Relaxed structures: R-3c LaCuO3(01-12) on P42/mbc PdSe(001)

5 cells of LaCuO3(01-12) on 1 of PdSe(001), with [21-3-2] along [100]; the film is strained by −3.5% and −4.8% in the plane and +4.7% along its normal. The learned potential PET-MAD placed the film on the substrate, for up to three pairs of terminations. DFT then relaxed up to 6 Å on each side of the interface, with the rest of the substrate held and the rest of the film rigid, and the same atoms of each slab alone.

The interface (30 Cu, 30 La, 90 O, 84 Pd and 84 Se atoms), relaxed in r2SCAN+rVV10:
318
Lattice="11.6486 0 0 0 11.6486 0 0 0 50.4" pbc="T T F"
Pd 10.362 0.346 7.28
Pd 1.305 11.258 7.295
Pd 8.45 2.613 7.646
Pd 3.193 8.982 7.658
Se 2.097 1.542 8.44
Se 1.117 4.652 8.369
Se 7.827 4.783 8.401
Se 3.822 6.82 8.422
Se 10.528 6.954 8.379
Se 9.543 10.087 8.443
Se 6.909 1.041 8.582
Pd 10.295 4.548 8.636
Se 4.728 10.583 8.558
Se 4.578 3.84 8.689
Pd 1.351 7.054 8.651
Se 7.072 7.784 8.687
Pd 7.15 10.222 8.732
Pd 4.485 1.405 8.75
Se 10.492 2.104 8.827
Se 1.147 9.497 8.835
Pd 2.668 4.202 10.236
Pd 8.984 7.452 10.238
Pd 8.55 1.649 10.337
Pd 6.356 4.334 10.32
Pd 5.296 7.303 10.328
Pd 3.091 9.992 10.329
Pd 0.622 1.546 10.407
Pd 11.021 10.093 10.407
Se 10.388 2.063 11.94
Se 4.518 3.783 11.86
Se 7.135 7.867 11.861
Se 1.26 9.584 11.939
Pd 4.521 1.325 12.037
Se 1.119 4.692 12.04
Se 10.53 6.956 12.042
Pd 7.124 10.322 12.045
Se 6.963 1.124 12.069
Pd 10.325 4.515 12.082
Pd 1.322 7.13 12.08
Se 4.683 10.523 12.059
Se 2.105 1.283 12.287
Se 7.883 4.546 12.25
Se 3.765 7.102 12.253
Se 9.54 10.367 12.289
Pd 10.135 0.525 13.821
Pd 7.484 2.697 13.821
Pd 1.66 3.127 13.821
Pd 4.311 5.299 13.821
Pd 7.338 6.35 13.821
Pd 9.989 8.522 13.821
Pd 4.165 8.951 13.821
Pd 1.513 11.123 13.821
Se 2.063 1.281 15.402
Se 7.888 4.544 15.402
Se 3.761 7.105 15.402
Se 9.585 10.368 15.402
Se 6.948 1.124 15.577
Pd 4.51 1.314 15.577
Pd 10.335 4.51 15.577
Se 1.124 4.7 15.577
Se 10.525 6.948 15.577
Pd 1.314 7.138 15.577
Pd 7.138 10.335 15.577
Se 4.7 10.525 15.577
Se 10.368 2.063 15.752
Se 4.544 3.761 15.752
Se 7.105 7.888 15.752
Se 1.281 9.585 15.752
Pd 0.525 1.513 17.334
Pd 8.522 1.66 17.334
Pd 2.697 4.165 17.334
Pd 6.35 4.311 17.334
Pd 5.299 7.338 17.334
Pd 8.951 7.484 17.334
Pd 3.127 9.989 17.334
Pd 11.123 10.135 17.334
Se 10.368 2.063 18.915
Se 4.544 3.761 18.915
Se 7.105 7.888 18.915
Se 1.281 9.585 18.915
Se 6.948 1.124 19.09
Pd 4.51 1.314 19.09
Pd 10.335 4.51 19.09
Se 1.124 4.7 19.09
Se 10.525 6.948 19.09
Pd 1.314 7.138 19.09
Pd 7.138 10.335 19.09
Se 4.7 10.525 19.09
Se 2.063 1.281 19.265
Se 7.888 4.544 19.265
Se 3.761 7.105 19.265
Se 9.585 10.368 19.265
Pd 10.135 0.525 20.846
Pd 7.484 2.697 20.846
Pd 1.66 3.127 20.846
Pd 4.311 5.299 20.846
Pd 7.338 6.35 20.846
Pd 9.989 8.522 20.846
Pd 4.165 8.951 20.846
Pd 1.513 11.123 20.846
Se 2.063 1.281 22.428
Se 7.888 4.544 22.428
Se 3.761 7.105 22.428
Se 9.585 10.368 22.428
Se 6.948 1.124 22.603
Pd 4.51 1.314 22.603
Pd 10.335 4.51 22.603
Se 1.124 4.7 22.603
Se 10.525 6.948 22.603
Pd 1.314 7.138 22.603
Pd 7.138 10.335 22.603
Se 4.7 10.525 22.603
Se 10.368 2.063 22.778
Se 4.544 3.761 22.778
Se 7.105 7.888 22.778
Se 1.281 9.585 22.778
Pd 0.525 1.513 24.359
Pd 8.522 1.66 24.359
Pd 2.697 4.165 24.359
Pd 6.35 4.311 24.359
Pd 5.299 7.338 24.359
Pd 8.951 7.484 24.359
Pd 3.127 9.989 24.359
Pd 11.123 10.135 24.359
Se 10.375 2.022 25.944
Se 4.543 3.788 25.931
Se 7.098 7.863 25.884
Se 1.286 9.586 25.873
Se 6.912 1.061 26.03
Pd 4.485 1.342 26.087
Pd 10.38 4.48 26.139
Pd 7.098 10.278 26.134
Se 7.933 4.448 26.207
Se 1.173 4.715 26.194
Se 10.52 6.92 26.165
Pd 1.327 7.154 26.189
Se 4.647 10.556 26.17
Se 2.056 1.371 26.327
Se 3.797 7.188 26.337
Se 9.558 10.241 26.377
Pd 7.236 6.273 27.697
Pd 1.424 11.122 27.745
Pd 7.38 2.627 27.779
Pd 9.814 0.536 27.853
Pd 4.364 5.329 27.852
Pd 1.545 3.129 28.004
Pd 4.066 9.061 28.001
Pd 10.01 8.38 28.079
Pd 6.673 10.227 29.026
Se 0.566 9.333 29.129
Se 7.718 4.495 29.303
Se 6.476 1.007 29.359
Se 7.259 7.933 29.423
Pd 1.276 6.975 29.48
Se 3.811 7.117 29.489
Se 1.605 1.212 29.557
Pd 10.174 4.394 29.597
Pd 4.046 1.34 29.679
Se 4.309 3.782 29.732
Se 8.957 10.754 29.679
Se 10.157 1.978 29.772
Se 0.997 4.572 29.897
Se 10.539 6.792 29.851
Se 3.816 10.531 29.95
Pd 8.236 1.05 31.1
Pd 6.233 4.086 31.112
Pd 5.61 7.642 31.09
Pd 1.573 10.076 31.111
O 7.575 2.742 32.223
O 11.531 9.631 32.368
O 6.833 0.245 32.512
O 7.149 8.169 32.508
Cu 2.309 0.829 32.646
Cu 5.793 1.831 32.607
Cu 9.408 3.176 32.584
Cu 1.18 4.289 32.635
Cu 8.213 6.596 32.604
Cu 0.036 7.749 32.582
Cu 7.031 10.038 32.566
Cu 10.521 11.191 32.571
O 9.618 1.21 32.679
Cu 4.632 5.443 32.704
O 6.56 5.683 32.688
O 4.379 7.306 32.724
Cu 3.534 8.961 32.69
O 5.137 3.595 32.803
O 2.669 10.633 32.785
O 1.894 2.59 32.944
O 8.86 10.352 32.921
O 0.505 0.367 32.957
O 4.117 1.169 32.983
O 11.145 3.552 32.968
O 8.919 4.922 32.958
O 2.878 4.987 33.009
O 0.465 5.993 32.975
O 9.859 7.393 32.966
O 1.847 8.161 32.952
O 5.219 9.744 33.008
La 8.219 0.675 34.721
La 0.039 1.953 34.701
La 3.51 3.102 34.657
La 7.049 4.253 34.666
La 10.514 5.442 34.679
La 2.31 6.59 34.717
La 5.833 7.804 34.724
La 1.164 10.094 34.676
O 5.95 1.88 34.789
O 9.27 3.039 34.822
O 4.74 5.505 34.842
La 9.337 8.884 34.781
La 4.657 11.267 34.769
O 2.352 0.781 34.909
O 1.159 4.237 34.919
O 8.057 6.61 34.869
O 0.005 7.866 34.899
O 3.48 8.912 34.893
O 7.027 10.118 34.886
O 10.485 11.178 34.876
O 5.608 3.801 36.723
Cu 2.33 0.772 36.798
O 10.231 1.458 36.763
O 3.994 1.674 36.844
Cu 5.853 1.95 36.758
O 7.699 2.148 36.773
Cu 9.306 3.083 36.766
Cu 1.17 4.277 36.798
O 3.036 4.52 36.757
O 8.41 4.736 36.829
Cu 4.667 5.426 36.772
O 0.898 6.129 36.773
Cu 8.14 6.599 36.787
O 9.99 6.867 36.759
Cu 11.64 7.767 36.8
O 7.878 8.451 36.788
Cu 3.493 8.934 36.798
O 5.343 9.193 36.764
Cu 6.984 10.091 36.798
O 3.238 10.787 36.788
Cu 10.499 11.261 36.795
O 0.699 11.505 36.775
O 6.096 0.096 36.868
O 1.438 2.42 36.879
O 10.949 3.99 36.868
O 6.295 6.332 36.902
O 3.775 7.078 36.875
O 1.646 8.652 36.891
O 10.755 9.412 36.901
O 8.642 10.971 36.875
La 8.125 0.782 38.74
La 11.625 1.958 38.74
La 3.466 3.112 38.74
La 6.965 4.288 38.74
La 10.455 5.441 38.74
La 2.306 6.618 38.74
La 5.795 7.771 38.74
La 9.295 8.947 38.74
La 1.136 10.101 38.74
La 4.635 11.277 38.74
O 2.274 0.702 38.75
O 5.865 2.023 38.754
O 9.263 3.031 38.75
O 1.205 4.353 38.754
O 4.604 5.361 38.75
O 8.194 6.682 38.754
O 11.593 7.691 38.75
O 3.535 9.012 38.754
O 6.934 10.021 38.75
O 10.524 11.342 38.754
O 6.684 0.313 40.799
Cu 2.292 0.787 40.812
O 4.149 1.067 40.786
Cu 5.794 1.965 40.812
O 2.024 2.642 40.799
Cu 9.281 3.117 40.812
O 11.138 3.397 40.786
Cu 1.134 4.294 40.812
O 9.014 4.972 40.799
Cu 4.622 5.447 40.812
O 6.479 5.726 40.786
Cu 8.124 6.624 40.812
O 4.354 7.302 40.799
Cu 11.611 7.776 40.812
O 1.819 8.056 40.786
Cu 3.464 8.954 40.812
O 11.343 9.631 40.799
Cu 6.952 10.106 40.812
O 8.808 10.386 40.786
Cu 10.453 11.284 40.812
O 0.444 0.532 40.912
O 9.55 1.268 40.906
O 7.434 2.862 40.912
O 4.891 3.598 40.906
O 2.774 5.191 40.912
O 0.231 5.928 40.906
O 9.763 7.521 40.912
O 7.221 8.258 40.906
O 5.104 9.851 40.912
O 2.561 10.587 40.906
La 8.073 0.791 42.681
La 11.59 2.006 42.678
La 3.413 3.121 42.681
La 6.931 4.335 42.678
La 10.403 5.451 42.681
La 2.271 6.665 42.678
La 5.743 7.781 42.681
La 9.26 8.995 42.678
La 1.084 10.11 42.681
La 4.601 11.324 42.678
O 2.351 0.857 43.143
O 5.765 1.878 43.14
O 9.341 3.187 43.143
O 1.105 4.208 43.14
O 4.681 5.516 43.143
O 8.095 6.538 43.14
O 0.022 7.846 43.143
O 3.435 8.867 43.14
O 7.011 10.176 43.143
O 10.424 11.197 43.14

The strained slab of R-3c LaCuO3(01-12) alone (30 Cu, 30 La and 90 O atoms), relaxed in r2SCAN+rVV10:
150
Lattice="11.6486 0 0 0 11.6486 0 0 0 24" pbc="T T F"
Cu 2.35 0.766 6.765
Cu 5.845 1.93 6.765
Cu 9.34 3.096 6.765
Cu 1.185 4.26 6.765
Cu 4.68 5.425 6.765
Cu 8.174 6.589 6.765
Cu 0.021 7.755 6.765
Cu 3.515 8.919 6.765
Cu 7.01 10.085 6.765
Cu 10.504 11.249 6.765
O 0.586 0.233 7.069
O 6.483 0.202 7.053
O 4.116 1.291 7.051
O 9.872 1.332 7.068
O 1.824 2.532 7.053
O 7.575 2.562 7.069
O 11.105 3.621 7.051
O 5.213 3.661 7.068
O 2.916 4.892 7.069
O 8.813 4.862 7.053
O 0.553 5.991 7.068
O 6.446 5.951 7.051
O 4.154 7.191 7.053
O 9.905 7.222 7.069
O 1.787 8.28 7.051
O 7.542 8.321 7.068
O 11.143 9.521 7.053
O 5.245 9.552 7.069
O 8.776 10.61 7.051
O 2.883 10.65 7.068
La 8.176 0.768 8.759
La 0.02 1.928 8.76
La 3.516 3.097 8.76
La 7.009 4.258 8.76
La 10.506 5.427 8.76
La 2.35 6.588 8.76
La 5.846 7.757 8.759
La 9.339 8.917 8.76
La 1.187 10.086 8.759
La 4.68 11.247 8.76
O 2.36 0.804 9.067
O 5.814 1.904 9.068
O 9.349 3.134 9.067
O 1.155 4.234 9.068
O 4.69 5.464 9.067
O 8.144 6.563 9.068
O 0.03 7.794 9.067
O 3.485 8.893 9.068
O 7.019 10.123 9.067
O 10.474 11.223 9.067
Cu 2.332 0.769 10.939
O 10.24 1.469 10.939
Cu 5.834 1.946 10.939
O 7.69 2.187 10.93
Cu 9.321 3.099 10.939
O 5.581 3.799 10.939
Cu 1.175 4.276 10.939
O 3.03 4.517 10.93
Cu 4.662 5.428 10.939
O 0.921 6.128 10.939
Cu 8.164 6.606 10.939
O 10.019 6.846 10.93
Cu 0.002 7.758 10.939
O 7.91 8.458 10.939
Cu 3.504 8.935 10.939
O 5.36 9.176 10.93
Cu 6.991 10.088 10.939
O 3.251 10.788 10.939
Cu 10.494 11.265 10.939
O 0.701 11.506 10.93
O 6.111 0.093 11.051
O 3.983 1.656 11.06
O 1.452 2.423 11.051
O 10.972 3.986 11.06
O 8.441 4.752 11.051
O 6.313 6.315 11.06
O 3.782 7.082 11.051
O 1.653 8.645 11.06
O 10.771 9.412 11.051
O 8.642 10.975 11.06
O 2.279 0.704 12.895
La 8.13 0.784 12.885
O 5.869 2.025 12.898
La 11.629 1.96 12.885
O 9.268 3.034 12.895
La 3.47 3.114 12.885
La 6.97 4.29 12.885
O 1.209 4.355 12.898
O 4.608 5.364 12.895
La 10.459 5.444 12.885
La 2.31 6.62 12.885
O 8.199 6.685 12.898
O 11.597 7.693 12.895
La 5.8 7.774 12.885
La 9.299 8.95 12.885
O 3.539 9.014 12.898
O 6.938 10.023 12.895
La 1.14 10.103 12.885
La 4.64 11.279 12.885
O 10.528 11.344 12.898
O 6.688 0.315 14.944
O 4.153 1.069 14.931
O 2.029 2.645 14.944
O 11.142 3.399 14.931
O 9.018 4.974 14.944
O 6.483 5.729 14.931
O 4.359 7.304 14.944
O 1.823 8.059 14.931
O 11.348 9.634 14.944
O 8.813 10.388 14.931
Cu 2.296 0.789 14.957
Cu 5.798 1.967 14.956
Cu 9.286 3.119 14.957
Cu 1.139 4.297 14.956
Cu 4.626 5.449 14.957
Cu 8.128 6.626 14.956
Cu 11.615 7.779 14.957
Cu 3.469 8.956 14.956
Cu 6.956 10.108 14.957
Cu 10.458 11.286 14.956
O 0.449 0.534 15.057
O 9.555 1.271 15.051
O 7.438 2.864 15.057
O 4.895 3.601 15.051
O 2.779 5.194 15.057
O 0.236 5.93 15.051
O 9.768 7.524 15.057
O 7.225 8.26 15.051
O 5.108 9.853 15.057
O 2.566 10.59 15.051
La 8.077 0.794 16.826
La 11.594 2.008 16.822
La 3.418 3.123 16.826
La 6.935 4.338 16.822
La 10.407 5.453 16.826
La 2.276 6.667 16.822
La 5.748 7.783 16.826
La 9.265 8.997 16.822
La 1.088 10.113 16.826
La 4.605 11.327 16.822
O 2.356 0.859 17.288
O 5.769 1.881 17.285
O 9.345 3.189 17.288
O 1.11 4.21 17.285
O 4.686 5.519 17.288
O 8.099 6.54 17.285
O 0.026 7.849 17.288
O 3.439 8.87 17.285
O 7.015 10.178 17.288
O 10.429 11.2 17.285

The interface (30 Cu, 30 La, 90 O, 84 Pd and 84 Se atoms), relaxed in r2SCAN+rVV10:
318
Lattice="11.6486 0 0 0 11.6486 0 0 0 50.4" pbc="T T F"
Pd 10.362 0.346 7.282
Pd 1.305 11.258 7.296
Pd 8.45 2.613 7.648
Pd 3.193 8.982 7.66
Se 2.097 1.542 8.442
Se 1.117 4.652 8.371
Se 7.827 4.783 8.403
Se 3.822 6.82 8.424
Se 10.528 6.954 8.38
Se 9.543 10.087 8.444
Se 6.909 1.041 8.584
Pd 10.295 4.548 8.638
Se 4.728 10.583 8.559
Se 4.578 3.84 8.691
Pd 1.351 7.054 8.653
Se 7.072 7.784 8.689
Pd 7.15 10.222 8.733
Pd 4.485 1.405 8.752
Se 10.492 2.104 8.829
Se 1.147 9.497 8.837
Pd 2.668 4.202 10.238
Pd 8.984 7.452 10.24
Pd 8.55 1.649 10.339
Pd 6.356 4.334 10.322
Pd 5.296 7.303 10.33
Pd 3.091 9.992 10.331
Pd 0.622 1.546 10.409
Pd 11.021 10.093 10.409
Se 10.388 2.063 11.941
Se 4.518 3.783 11.862
Se 7.135 7.867 11.863
Se 1.26 9.584 11.941
Pd 4.521 1.325 12.039
Se 1.119 4.692 12.042
Se 10.53 6.956 12.044
Pd 7.124 10.322 12.047
Se 6.963 1.124 12.071
Pd 10.325 4.515 12.084
Pd 1.322 7.13 12.082
Se 4.683 10.523 12.061
Se 2.105 1.283 12.289
Se 7.883 4.546 12.252
Se 3.765 7.102 12.255
Se 9.54 10.367 12.291
Pd 10.135 0.525 13.823
Pd 7.484 2.697 13.823
Pd 1.66 3.127 13.823
Pd 4.311 5.299 13.823
Pd 7.338 6.35 13.823
Pd 9.989 8.522 13.823
Pd 4.165 8.951 13.823
Pd 1.513 11.123 13.823
Se 2.063 1.281 15.404
Se 7.888 4.544 15.404
Se 3.761 7.105 15.404
Se 9.585 10.368 15.404
Se 6.948 1.124 15.579
Pd 4.51 1.314 15.579
Pd 10.335 4.51 15.579
Se 1.124 4.7 15.579
Se 10.525 6.948 15.579
Pd 1.314 7.138 15.579
Pd 7.138 10.335 15.579
Se 4.7 10.525 15.579
Se 10.368 2.063 15.754
Se 4.544 3.761 15.754
Se 7.105 7.888 15.754
Se 1.281 9.585 15.754
Pd 0.525 1.513 17.335
Pd 8.522 1.66 17.335
Pd 2.697 4.165 17.335
Pd 6.35 4.311 17.335
Pd 5.299 7.338 17.335
Pd 8.951 7.484 17.335
Pd 3.127 9.989 17.335
Pd 11.123 10.135 17.335
Se 10.368 2.063 18.917
Se 4.544 3.761 18.917
Se 7.105 7.888 18.917
Se 1.281 9.585 18.917
Se 6.948 1.124 19.092
Pd 4.51 1.314 19.092
Pd 10.335 4.51 19.092
Se 1.124 4.7 19.092
Se 10.525 6.948 19.092
Pd 1.314 7.138 19.092
Pd 7.138 10.335 19.092
Se 4.7 10.525 19.092
Se 2.063 1.281 19.267
Se 7.888 4.544 19.267
Se 3.761 7.105 19.267
Se 9.585 10.368 19.267
Pd 10.135 0.525 20.848
Pd 7.484 2.697 20.848
Pd 1.66 3.127 20.848
Pd 4.311 5.299 20.848
Pd 7.338 6.35 20.848
Pd 9.989 8.522 20.848
Pd 4.165 8.951 20.848
Pd 1.513 11.123 20.848
Se 2.063 1.281 22.429
Se 7.888 4.544 22.429
Se 3.761 7.105 22.429
Se 9.585 10.368 22.429
Se 6.948 1.124 22.605
Pd 4.51 1.314 22.605
Pd 10.335 4.51 22.605
Se 1.124 4.7 22.605
Se 10.525 6.948 22.605
Pd 1.314 7.138 22.605
Pd 7.138 10.335 22.605
Se 4.7 10.525 22.605
Se 10.368 2.063 22.78
Se 4.544 3.761 22.78
Se 7.105 7.888 22.78
Se 1.281 9.585 22.78
Pd 0.525 1.513 24.361
Pd 8.522 1.66 24.361
Pd 2.697 4.165 24.361
Pd 6.35 4.311 24.361
Pd 5.299 7.338 24.361
Pd 8.951 7.484 24.361
Pd 3.127 9.989 24.361
Pd 11.123 10.135 24.361
Se 4.543 3.657 25.844
Se 10.375 2.083 25.923
Se 7.107 7.979 25.85
Se 1.276 9.559 25.923
Se 6.955 1.155 26.158
Pd 4.5 1.264 26.17
Se 7.904 4.532 26.234
Pd 10.358 4.521 26.166
Se 1.153 4.671 26.211
Se 10.501 6.97 26.207
Pd 1.296 7.121 26.166
Se 3.749 7.103 26.235
Pd 7.151 10.373 26.175
Se 4.694 10.482 26.16
Se 2.043 1.282 26.337
Se 9.607 10.357 26.34
Pd 4.329 5.18 27.674
Pd 7.341 6.451 27.679
Pd 10.151 0.573 27.855
Pd 7.527 2.744 27.929
Pd 4.142 8.884 27.928
Pd 1.522 11.064 27.858
Pd 1.62 3.084 28.04
Pd 10.049 8.556 28.041
Se 7.811 4.771 29.309
Se 3.89 6.856 29.312
Pd 4.393 1.238 29.354
Pd 7.282 10.392 29.354
Se 4.118 3.611 29.528
Pd 10.368 4.562 29.487
Pd 1.33 7.079 29.489
Se 7.571 8.021 29.533
Se 1.966 1.124 29.55
Se 9.716 10.515 29.552
Se 6.828 1.121 29.65
Se 10.594 2.073 29.74
Se 4.845 10.505 29.656
Se 1.123 9.565 29.755
Se 1.099 4.645 29.872
Se 10.597 6.999 29.868
Pd 8.426 2.72 30.613
Pd 3.283 8.892 30.641
Pd 6.085 4.338 30.857
Pd 5.627 7.23 30.864
O 8.937 2.86 32.626
O 5.052 3.908 32.603
O 6.693 7.594 32.608
O 2.741 8.634 32.639
O 4.182 0.584 32.727
O 0.577 1.649 32.749
O 11.14 9.89 32.732
O 7.539 10.979 32.701
O 1.795 5.241 32.795
O 9.889 6.295 32.781
La 9.965 0.564 33.024
La 2.88 2.804 33.009
La 11.138 4.053 33.041
La 0.512 7.549 33.035
La 8.791 8.819 32.983
La 5.322 9.914 33.049
La 1.728 11.015 33.025
La 6.37 1.677 33.063
La 7.739 5.3 33.147
La 3.956 6.262 33.148
O 4.784 8.364 34.734
O 7.891 1.21 34.819
O 0.908 3.517 34.849
O 7.127 3.715 34.777
O 5.582 5.848 34.786
O 10.223 8.201 34.803
O 3.238 10.498 34.775
O 9.452 10.722 34.816
Cu 4.104 0.512 34.926
O 2.462 1.384 34.854
Cu 0.614 1.679 34.935
O 10.403 1.959 34.932
Cu 8.766 2.836 34.935
Cu 5.288 4.005 34.927
O 3.442 4.295 34.871
O 9.637 4.481 34.907
O 0.123 6.051 34.864
Cu 6.434 7.51 34.925
Cu 2.948 8.672 34.931
O 1.106 8.948 34.927
O 7.314 9.155 34.898
Cu 11.1 9.84 34.928
Cu 7.616 11.01 34.926
O 5.767 11.301 34.945
O 0.336 11.478 34.942
O 4.986 2.174 34.975
Cu 1.768 5.173 34.953
Cu 9.938 6.356 34.957
O 8.085 6.653 35.043
O 2.651 6.838 35.03
O 4.058 0.444 36.996
La 9.951 0.506 37.017
O 0.689 1.695 36.998
La 6.436 1.66 37.027
La 2.966 2.838 37.005
O 8.717 2.785 37.029
O 5.354 4.029 37.023
La 11.092 3.995 37.021
O 1.738 5.099 36.997
La 7.615 5.161 37.043
La 4.114 6.325 37.048
O 10.019 6.354 37.002
La 0.64 7.501 37.013
O 6.372 7.453 37.025
La 8.76 8.649 37.007
O 3.039 8.699 37.027
La 5.292 9.829 37.022
O 11.048 9.771 36.996
La 1.778 10.985 37.016
O 7.684 11.008 36.998
O 5.984 0.198 38.85
O 4.417 2.322 38.829
O 10.643 2.527 38.85
O 9.076 4.652 38.829
O 3.654 4.857 38.85
O 2.087 6.982 38.829
O 8.313 7.187 38.85
O 6.747 9.312 38.829
O 1.324 9.516 38.85
O 11.406 11.641 38.829
Cu 4.127 0.469 38.971
O 2.274 0.711 38.986
O 8.562 0.941 38.994
Cu 0.648 1.643 38.972
Cu 8.786 2.798 38.971
O 6.933 3.041 38.986
O 1.573 3.271 38.994
Cu 5.308 3.973 38.972
Cu 1.797 5.128 38.971
O 11.593 5.371 38.986
O 6.232 5.601 38.994
Cu 9.967 6.303 38.972
Cu 6.456 7.458 38.971
O 4.604 7.7 38.986
O 10.892 7.93 38.994
Cu 2.978 8.632 38.972
Cu 11.116 9.788 38.971
O 9.263 10.03 38.986
O 3.902 10.26 38.994
Cu 7.638 10.962 38.972
O 4.181 0.495 40.844
O 0.6 1.604 40.845
O 8.841 2.825 40.844
O 5.259 3.934 40.845
O 1.852 5.155 40.844
O 9.918 6.264 40.845
O 6.511 7.485 40.844
O 2.929 8.594 40.845
O 11.171 9.814 40.844
O 7.589 10.923 40.845
La 9.966 0.454 41.124
La 6.475 1.621 41.125
La 2.977 2.784 41.124
La 11.134 3.951 41.125
La 7.636 5.113 41.124
La 4.145 6.28 41.125
La 0.647 7.443 41.124
La 8.805 8.61 41.125
La 5.307 9.773 41.124
La 1.816 10.94 41.125
O 2.411 1.077 42.847
O 8.184 1.05 42.841
O 1.195 3.38 42.841
O 7.07 3.407 42.847
O 0.081 5.736 42.847
O 5.855 5.71 42.841
O 10.514 8.04 42.841
O 4.74 8.066 42.847
O 3.525 10.369 42.841
O 9.4 10.396 42.847
O 4.773 2.187 42.872
O 10.537 2.16 42.869
O 3.548 4.49 42.869
O 9.433 4.517 42.872
O 2.444 6.847 42.872
O 8.208 6.82 42.869
O 1.218 9.149 42.869
O 7.103 9.177 42.872
O 0.114 11.506 42.872
O 5.878 11.479 42.869
Cu 4.144 0.455 43.178
Cu 0.652 1.621 43.179
Cu 8.803 2.784 43.178
Cu 5.311 3.951 43.179
Cu 1.814 5.114 43.178
Cu 9.971 6.281 43.179
Cu 6.474 7.444 43.178
Cu 2.982 8.611 43.179
Cu 11.133 9.774 43.178
Cu 7.641 10.94 43.179

The strained slab of R-3c LaCuO3(01-12) alone (30 Cu, 30 La and 90 O atoms), relaxed in r2SCAN+rVV10:
150
Lattice="11.6486 0 0 0 11.6486 0 0 0 24" pbc="T T F"
O 4.188 0.526 6.726
O 0.563 1.61 6.727
O 8.848 2.857 6.727
O 5.223 3.943 6.729
O 1.86 5.187 6.726
O 9.884 6.271 6.728
O 6.519 7.516 6.726
O 2.893 8.603 6.729
O 11.178 9.845 6.727
O 7.551 10.931 6.728
La 9.94 0.557 7.184
La 6.402 1.704 7.185
La 2.948 2.887 7.184
La 11.059 4.037 7.184
La 7.606 5.216 7.184
La 4.069 6.365 7.185
La 0.617 7.547 7.184
La 8.729 8.695 7.185
La 5.276 9.876 7.184
La 1.742 11.024 7.185
O 7.896 1.19 8.938
O 2.465 1.386 8.943
O 0.907 3.519 8.934
O 7.124 3.716 8.944
O 5.567 5.849 8.936
O 0.135 6.046 8.944
O 10.226 8.179 8.936
O 4.794 8.375 8.944
O 3.237 10.508 8.938
O 9.453 10.705 8.942
Cu 4.108 0.508 9.038
Cu 0.623 1.678 9.039
O 10.423 1.964 9.043
Cu 8.768 2.837 9.038
Cu 5.282 4.008 9.039
O 3.434 4.294 9.043
Cu 1.778 5.167 9.038
Cu 9.941 6.337 9.04
O 8.093 6.624 9.042
Cu 6.438 7.497 9.038
Cu 2.952 8.667 9.04
O 1.104 8.954 9.043
Cu 11.097 9.827 9.038
Cu 7.612 10.997 9.039
O 5.764 11.283 9.043
O 4.987 2.159 9.05
O 9.646 4.488 9.052
O 2.657 6.818 9.052
O 7.316 9.148 9.052
O 0.327 11.478 9.051
O 4.064 0.45 11.133
La 9.951 0.506 11.142
O 0.694 1.692 11.133
La 6.437 1.663 11.147
La 2.962 2.836 11.142
O 8.723 2.78 11.133
O 5.353 4.021 11.132
La 11.097 3.992 11.147
O 1.734 5.109 11.133
La 7.622 5.165 11.142
La 4.108 6.322 11.147
O 10.012 6.351 11.132
O 6.393 7.439 11.133
La 0.632 7.495 11.142
O 3.023 8.681 11.132
La 8.767 8.652 11.147
La 5.292 9.825 11.142
O 11.052 9.769 11.133
La 1.778 10.982 11.147
O 7.683 11.011 11.133
O 4.417 2.321 12.949
O 9.076 4.65 12.949
O 2.087 6.98 12.949
O 6.747 9.31 12.949
O 11.406 11.639 12.949
O 5.984 0.196 12.97
O 10.643 2.525 12.97
O 3.654 4.855 12.97
O 8.313 7.185 12.97
O 1.324 9.515 12.97
Cu 4.127 0.467 13.091
O 2.274 0.71 13.105
O 8.562 0.939 13.114
Cu 0.649 1.641 13.091
Cu 8.786 2.797 13.091
O 6.933 3.039 13.105
O 1.573 3.269 13.114
Cu 5.308 3.971 13.091
Cu 1.797 5.126 13.091
O 11.593 5.369 13.105
O 6.232 5.599 13.114
Cu 9.967 6.301 13.091
Cu 6.457 7.456 13.091
O 4.604 7.699 13.105
O 10.892 7.929 13.114
Cu 2.978 8.63 13.091
Cu 11.116 9.786 13.091
O 9.263 10.028 13.105
O 3.903 10.258 13.114
Cu 7.638 10.96 13.091
O 4.181 0.494 14.964
O 0.6 1.603 14.965
O 8.841 2.823 14.964
O 5.259 3.932 14.965
O 1.852 5.153 14.964
O 9.919 6.262 14.965
O 6.511 7.483 14.964
O 2.929 8.592 14.965
O 11.171 9.812 14.964
O 7.589 10.921 14.965
La 9.966 0.452 15.244
La 6.475 1.619 15.245
La 2.977 2.782 15.244
La 11.135 3.949 15.245
La 7.637 5.112 15.244
La 4.146 6.279 15.245
La 0.647 7.441 15.244
La 8.805 8.608 15.245
La 5.307 9.771 15.244
La 1.816 10.938 15.245
O 8.185 1.049 16.961
O 2.411 1.075 16.966
O 4.774 2.186 16.991
O 10.537 2.158 16.988
O 1.196 3.378 16.961
O 7.07 3.405 16.966
O 3.548 4.488 16.988
O 9.433 4.515 16.991
O 0.081 5.734 16.966
O 5.855 5.708 16.961
O 2.444 6.845 16.991
O 8.208 6.818 16.988
O 10.514 8.038 16.961
O 4.741 8.064 16.966
O 1.219 9.148 16.988
O 7.103 9.175 16.991
O 3.525 10.368 16.961
O 9.4 10.394 16.966
O 0.114 11.505 16.991
O 5.878 11.477 16.988
Cu 4.144 0.453 17.297
Cu 0.652 1.62 17.299
Cu 8.804 2.783 17.297
Cu 5.311 3.949 17.299
Cu 1.814 5.112 17.297
Cu 9.971 6.279 17.299
Cu 6.474 7.442 17.297
Cu 2.982 8.609 17.299
Cu 11.133 9.772 17.297
Cu 7.641 10.938 17.299
